Relaxed structures from a DFT study of SrTiO3 (Pm-3m); cubic perovskite structure, in shear on (110) along [1-10]

They can include metastable forms, forms that only their symmetry keeps from distorting, and reference structures, such as a clean host or a free molecule. Many lattices were held, and may come from another functional.

The crystal (SrTiO3), relaxed in r2SCAN with its shear strain held at 1.4% and its other strains free:
{"group": "P2/m", "cell": {"a": 3.88, "b": 3.906, "c": 3.934, "beta": 90.01}, "sites": [["O", "1e", 0.5, 0.5, 0], ["O", "1f", 0, 0.5, 0.5], ["O", "1g", 0.5, 0, 0.5], ["Sr", "1a", 0, 0, 0], ["Ti", "1h", 0.5, 0.5, 0.5]]}

The crystal (SrTiO3), relaxed in r2SCAN with its shear strain held at 3.5% and its other strains free:
{"group": "P2/m", "cell": {"a": 3.842, "b": 3.905, "c": 3.979, "beta": 90.07}, "sites": [["O", "1e", 0.5, 0.5, 0], ["O", "1f", 0, 0.5, 0.5], ["O", "1g", 0.5, 0, 0.5], ["Sr", "1a", 0, 0, 0], ["Ti", "1h", 0.5, 0.5, 0.5]]}

The crystal (SrTiO3), relaxed in r2SCAN with its shear strain held at 7% and its other strains free:
{"group": "P2/m", "cell": {"a": 3.786, "b": 3.9, "c": 4.059, "beta": 90.28}, "sites": [["O", "1e", 0.5, 0.5, 0], ["O", "1f", 0, 0.5, 0.5], ["O", "1g", 0.5, 0, 0.5], ["Sr", "1a", 0, 0, 0], ["Ti", "1h", 0.5, 0.5, 0.5]]}

The crystal (SrTiO3), relaxed in r2SCAN with its shear strain held at 10.5% and its other strains free:
{"group": "P2/m", "cell": {"a": 3.739, "b": 3.892, "c": 4.147, "beta": 90.65}, "sites": [["O", "1e", 0.5, 0.5, 0], ["O", "1f", 0, 0.5, 0.5], ["O", "1g", 0.5, 0, 0.5], ["Sr", "1a", 0, 0, 0], ["Ti", "1h", 0.5, 0.5, 0.5]]}

The crystal (SrTiO3), relaxed in r2SCAN with its shear strain held at 14% and its other strains free:
{"group": "P2/m", "cell": {"a": 3.699, "b": 3.882, "c": 4.242, "beta": 91.13}, "sites": [["O", "1e", 0.5, 0.5, 0], ["O", "1f", 0, 0.5, 0.5], ["O", "1g", 0.5, 0, 0.5], ["Sr", "1a", 0, 0, 0], ["Ti", "1h", 0.5, 0.5, 0.5]]}

The crystal (SrTiO3), relaxed in r2SCAN with its shear strain held at 17.5% and its other strains free:
{"group": "P2/m", "cell": {"a": 3.667, "b": 3.871, "c": 4.342, "beta": 91.82}, "sites": [["O", "1e", 0.5, 0.5, 0], ["O", "1f", 0, 0.5, 0.5], ["O", "1g", 0.5, 0, 0.5], ["Sr", "1a", 0, 0, 0], ["Ti", "1h", 0.5, 0.5, 0.5]]}

The crystal (SrTiO3), relaxed in r2SCAN with its shear strain held at 21% and its other strains free:
{"group": "P2/m", "cell": {"a": 3.642, "b": 3.859, "c": 4.448, "beta": 92.6}, "sites": [["O", "1e", 0.5, 0.5, 0], ["O", "1f", 0, 0.5, 0.5], ["O", "1g", 0.5, 0, 0.5], ["Sr", "1a", 0, 0, 0], ["Ti", "1h", 0.5, 0.5, 0.5]]}

The crystal (SrTiO3), relaxed in r2SCAN with its shear strain held at 24.5% and its other strains free:
{"group": "P2/m", "cell": {"a": 3.623, "b": 3.847, "c": 4.556, "beta": 93.59}, "sites": [["O", "1e", 0.5, 0.5, 0], ["O", "1f", 0, 0.5, 0.5], ["O", "1g", 0.5, 0, 0.5], ["Sr", "1a", 0, 0, 0], ["Ti", "1h", 0.5, 0.5, 0.5]]}

The crystal (SrTiO3), relaxed in r2SCAN with its shear strain held at 28% and its other strains free:
{"group": "P2/m", "cell": {"a": 3.609, "b": 3.836, "c": 4.667, "beta": 94.64}, "sites": [["O", "1e", 0.5, 0.5, 0], ["O", "1f", 0, 0.5, 0.5], ["O", "1g", 0.5, 0, 0.5], ["Sr", "1a", 0, 0, 0], ["Ti", "1h", 0.5, 0.5, 0.5]]}

The crystal (SrTiO3), relaxed in r2SCAN with its shear strain held at 35% and its other strains free:
{"group": "P2/m", "cell": {"a": 3.591, "b": 3.817, "c": 4.891, "beta": 97.04}, "sites": [["O", "1e", 0.5, 0.5, 0], ["O", "1f", 0, 0.5, 0.5], ["O", "1g", 0.5, 0, 0.5], ["Sr", "1a", 0, 0, 0], ["Ti", "1h", 0.5, 0.5, 0.5]]}

The crystal (SrTiO3), relaxed in r2SCAN with its shear strain held at 38.5% and its other strains free:
{"group": "P2/m", "cell": {"a": 3.588, "b": 3.808, "c": 5.004, "beta": 98.31}, "sites": [["O", "1e", 0.5, 0.5, 0], ["O", "1f", 0, 0.5, 0.5], ["O", "1g", 0.5, 0, 0.5], ["Sr", "1a", 0, 0, 0], ["Ti", "1h", 0.5, 0.5, 0.5]]}

The crystal (SrTiO3), relaxed in r2SCAN with its shear strain held at 31.5% and its other strains free:
{"group": "P2/m", "cell": {"a": 3.597, "b": 3.826, "c": 4.778, "beta": 95.8}, "sites": [["O", "1e", 0.5, 0.5, 0], ["O", "1f", 0, 0.5, 0.5], ["O", "1g", 0.5, 0, 0.5], ["Sr", "1a", 0, 0, 0], ["Ti", "1h", 0.5, 0.5, 0.5]]}

The crystal (SrTiO3), relaxed in PBEsol with its shear strain held at 1.4% and its other strains free:
{"group": "P2/m", "cell": {"a": 3.865, "b": 3.892, "c": 3.92, "beta": 90.01}, "sites": [["O", "1e", 0.5, 0.5, 0], ["O", "1f", 0, 0.5, 0.5], ["O", "1g", 0.5, 0, 0.5], ["Sr", "1a", 0, 0, 0], ["Ti", "1h", 0.5, 0.5, 0.5]]}

The crystal (SrTiO3), relaxed in PBEsol with its shear strain held at 3.5% and its other strains free:
{"group": "P2/m", "cell": {"a": 3.828, "b": 3.89, "c": 3.964, "beta": 90.08}, "sites": [["O", "1e", 0.5, 0.5, 0], ["O", "1f", 0, 0.5, 0.5], ["O", "1g", 0.5, 0, 0.5], ["Sr", "1a", 0, 0, 0], ["Ti", "1h", 0.5, 0.5, 0.5]]}

The crystal (SrTiO3), relaxed in PBEsol with its shear strain held at 7% and its other strains free:
{"group": "P2/m", "cell": {"a": 3.772, "b": 3.885, "c": 4.044, "beta": 90.3}, "sites": [["O", "1e", 0.5, 0.5, 0], ["O", "1f", 0, 0.5, 0.5], ["O", "1g", 0.5, 0, 0.5], ["Sr", "1a", 0, 0, 0], ["Ti", "1h", 0.5, 0.5, 0.5]]}

The crystal (SrTiO3), relaxed in PBEsol with its shear strain held at 10.5% and its other strains free:
{"group": "P2/m", "cell": {"a": 3.725, "b": 3.878, "c": 4.132, "beta": 90.69}, "sites": [["O", "1e", 0.5, 0.5, 0], ["O", "1f", 0, 0.5, 0.5], ["O", "1g", 0.5, 0, 0.5], ["Sr", "1a", 0, 0, 0], ["Ti", "1h", 0.5, 0.5, 0.5]]}

The crystal (SrTiO3), relaxed in PBEsol with its shear strain held at 14% and its other strains free:
{"group": "P2/m", "cell": {"a": 3.686, "b": 3.868, "c": 4.227, "beta": 91.23}, "sites": [["O", "1e", 0.5, 0.5, 0], ["O", "1f", 0, 0.5, 0.5], ["O", "1g", 0.5, 0, 0.5], ["Sr", "1a", 0, 0, 0], ["Ti", "1h", 0.5, 0.5, 0.5]]}

The crystal (SrTiO3), relaxed in PBEsol with its shear strain held at 17.5% and its other strains free:
{"group": "P2/m", "cell": {"a": 3.655, "b": 3.857, "c": 4.327, "beta": 91.94}, "sites": [["O", "1e", 0.5, 0.5, 0], ["O", "1f", 0, 0.5, 0.5], ["O", "1g", 0.5, 0, 0.5], ["Sr", "1a", 0, 0, 0], ["Ti", "1h", 0.5, 0.5, 0.5]]}

The crystal (SrTiO3), relaxed in PBEsol with its shear strain held at 21% and its other strains free:
{"group": "P2/m", "cell": {"a": 3.632, "b": 3.844, "c": 4.433, "beta": 92.82}, "sites": [["O", "1e", 0.5, 0.5, 0], ["O", "1f", 0, 0.5, 0.5], ["O", "1g", 0.5, 0, 0.5], ["Sr", "1a", 0, 0, 0], ["Ti", "1h", 0.5, 0.5, 0.5]]}

The crystal (SrTiO3), relaxed in PBEsol with its shear strain held at 24.5% and its other strains free:
{"group": "P2/m", "cell": {"a": 3.612, "b": 3.835, "c": 4.54, "beta": 93.82}, "sites": [["O", "1e", 0.5, 0.5, 0], ["O", "1f", 0, 0.5, 0.5], ["O", "1g", 0.5, 0, 0.5], ["Sr", "1a", 0, 0, 0], ["Ti", "1h", 0.5, 0.5, 0.5]]}

The crystal (SrTiO3), relaxed in PBEsol with its shear strain held at 28% and its other strains free:
{"group": "P2/m", "cell": {"a": 3.599, "b": 3.824, "c": 4.65, "beta": 94.93}, "sites": [["O", "1e", 0.5, 0.5, 0], ["O", "1f", 0, 0.5, 0.5], ["O", "1g", 0.5, 0, 0.5], ["Sr", "1a", 0, 0, 0], ["Ti", "1h", 0.5, 0.5, 0.5]]}

The crystal (SrTiO3), relaxed in PBEsol with its shear strain held at 35% and its other strains free:
{"group": "P2/m", "cell": {"a": 3.585, "b": 3.804, "c": 4.874, "beta": 97.45}, "sites": [["O", "1e", 0.5, 0.5, 0], ["O", "1f", 0, 0.5, 0.5], ["O", "1g", 0.5, 0, 0.5], ["Sr", "1a", 0, 0, 0], ["Ti", "1h", 0.5, 0.5, 0.5]]}

The crystal (SrTiO3), relaxed in PBEsol with its shear strain held at 38.5% and its other strains free:
{"group": "P2/m", "cell": {"a": 3.581, "b": 3.797, "c": 4.986, "beta": 98.73}, "sites": [["O", "1e", 0.5, 0.5, 0], ["O", "1f", 0, 0.5, 0.5], ["O", "1g", 0.5, 0, 0.5], ["Sr", "1a", 0, 0, 0], ["Ti", "1h", 0.5, 0.5, 0.5]]}

The crystal (SrTiO3), relaxed in PBEsol with its shear strain held at 31.5% and its other strains free:
{"group": "P2/m", "cell": {"a": 3.589, "b": 3.814, "c": 4.762, "beta": 96.16}, "sites": [["O", "1e", 0.5, 0.5, 0], ["O", "1f", 0, 0.5, 0.5], ["O", "1g", 0.5, 0, 0.5], ["Sr", "1a", 0, 0, 0], ["Ti", "1h", 0.5, 0.5, 0.5]]}

The crystal (SrTiO3), relaxed in RPBE with its shear strain held at 1.4% and its other strains free:
{"group": "P2/m", "cell": {"a": 3.944, "b": 3.972, "c": 4.0, "beta": 90.01}, "sites": [["O", "1e", 0.5, 0.5, 0], ["O", "1f", 0, 0.5, 0.5], ["O", "1g", 0.5, 0, 0.5], ["Sr", "1a", 0, 0, 0], ["Ti", "1h", 0.5, 0.5, 0.5]]}

The crystal (SrTiO3), relaxed in RPBE with its shear strain held at 3.5% and its other strains free:
{"group": "P2/m", "cell": {"a": 3.907, "b": 3.97, "c": 4.046, "beta": 90.06}, "sites": [["O", "1e", 0.5, 0.5, 0], ["O", "1f", 0, 0.5, 0.5], ["O", "1g", 0.5, 0, 0.5], ["Sr", "1a", 0, 0, 0], ["Ti", "1h", 0.5, 0.5, 0.5]]}

The crystal (SrTiO3), relaxed in RPBE with its shear strain held at 7% and its other strains free:
{"group": "P2/m", "cell": {"a": 3.851, "b": 3.963, "c": 4.128, "beta": 90.25}, "sites": [["O", "1e", 0.5, 0.5, 0], ["O", "1f", 0, 0.5, 0.5], ["O", "1g", 0.5, 0, 0.5], ["Sr", "1a", 0, 0, 0], ["Ti", "1h", 0.5, 0.5, 0.5]]}

The crystal (SrTiO3), relaxed in RPBE with its shear strain held at 10.5% and its other strains free:
{"group": "P2/m", "cell": {"a": 3.804, "b": 3.953, "c": 4.219, "beta": 90.57}, "sites": [["O", "1e", 0.5, 0.5, 0], ["O", "1f", 0, 0.5, 0.5], ["O", "1g", 0.5, 0, 0.5], ["Sr", "1a", 0, 0, 0], ["Ti", "1h", 0.5, 0.5, 0.5]]}

The crystal (SrTiO3), relaxed in RPBE with its shear strain held at 14% and its other strains free:
{"group": "P2/m", "cell": {"a": 3.765, "b": 3.94, "c": 4.318, "beta": 91.02}, "sites": [["O", "1e", 0.5, 0.5, 0], ["O", "1f", 0, 0.5, 0.5], ["O", "1g", 0.5, 0, 0.5], ["Sr", "1a", 0, 0, 0], ["Ti", "1h", 0.5, 0.5, 0.5]]}

The crystal (SrTiO3), relaxed in RPBE with its shear strain held at 17.5% and its other strains free:
{"group": "P2/m", "cell": {"a": 3.734, "b": 3.927, "c": 4.422, "beta": 91.59}, "sites": [["O", "1e", 0.5, 0.5, 0], ["O", "1f", 0, 0.5, 0.5], ["O", "1g", 0.5, 0, 0.5], ["Sr", "1a", 0, 0, 0], ["Ti", "1h", 0.5, 0.5, 0.5]]}

The crystal (SrTiO3), relaxed in RPBE with its shear strain held at 21% and its other strains free:
{"group": "P2/m", "cell": {"a": 3.71, "b": 3.912, "c": 4.532, "beta": 92.28}, "sites": [["O", "1e", 0.5, 0.5, 0], ["O", "1f", 0, 0.5, 0.5], ["O", "1g", 0.5, 0, 0.5], ["Sr", "1a", 0, 0, 0], ["Ti", "1h", 0.5, 0.5, 0.5]]}

The crystal (SrTiO3), relaxed in RPBE with its shear strain held at 24.5% and its other strains free:
{"group": "P2/m", "cell": {"a": 3.691, "b": 3.899, "c": 4.644, "beta": 93.08}, "sites": [["O", "1e", 0.5, 0.5, 0], ["O", "1f", 0, 0.5, 0.5], ["O", "1g", 0.5, 0, 0.5], ["Sr", "1a", 0, 0, 0], ["Ti", "1h", 0.5, 0.5, 0.5]]}

The crystal (SrTiO3), relaxed in RPBE with its shear strain held at 28% and its other strains free:
{"group": "P2/m", "cell": {"a": 3.676, "b": 3.886, "c": 4.759, "beta": 93.96}, "sites": [["O", "1e", 0.5, 0.5, 0], ["O", "1f", 0, 0.5, 0.5], ["O", "1g", 0.5, 0, 0.5], ["Sr", "1a", 0, 0, 0], ["Ti", "1h", 0.5, 0.5, 0.5]]}

The crystal (SrTiO3), relaxed in RPBE with its shear strain held at 35% and its other strains free:
{"group": "P2/m", "cell": {"a": 3.66, "b": 3.862, "c": 4.995, "beta": 95.96}, "sites": [["O", "1e", 0.5, 0.5, 0], ["O", "1f", 0, 0.5, 0.5], ["O", "1g", 0.5, 0, 0.5], ["Sr", "1a", 0, 0, 0], ["Ti", "1h", 0.5, 0.5, 0.5]]}

The crystal (SrTiO3), relaxed in RPBE with its shear strain held at 38.5% and its other strains free:
{"group": "P2/m", "cell": {"a": 3.655, "b": 3.852, "c": 5.113, "beta": 96.98}, "sites": [["O", "1e", 0.5, 0.5, 0], ["O", "1f", 0, 0.5, 0.5], ["O", "1g", 0.5, 0, 0.5], ["Sr", "1a", 0, 0, 0], ["Ti", "1h", 0.5, 0.5, 0.5]]}

The crystal (SrTiO3), relaxed in RPBE with its shear strain held at 31.5% and its other strains free:
{"group": "P2/m", "cell": {"a": 3.666, "b": 3.873, "c": 4.876, "beta": 94.94}, "sites": [["O", "1e", 0.5, 0.5, 0], ["O", "1f", 0, 0.5, 0.5], ["O", "1g", 0.5, 0, 0.5], ["Sr", "1a", 0, 0, 0], ["Ti", "1h", 0.5, 0.5, 0.5]]}
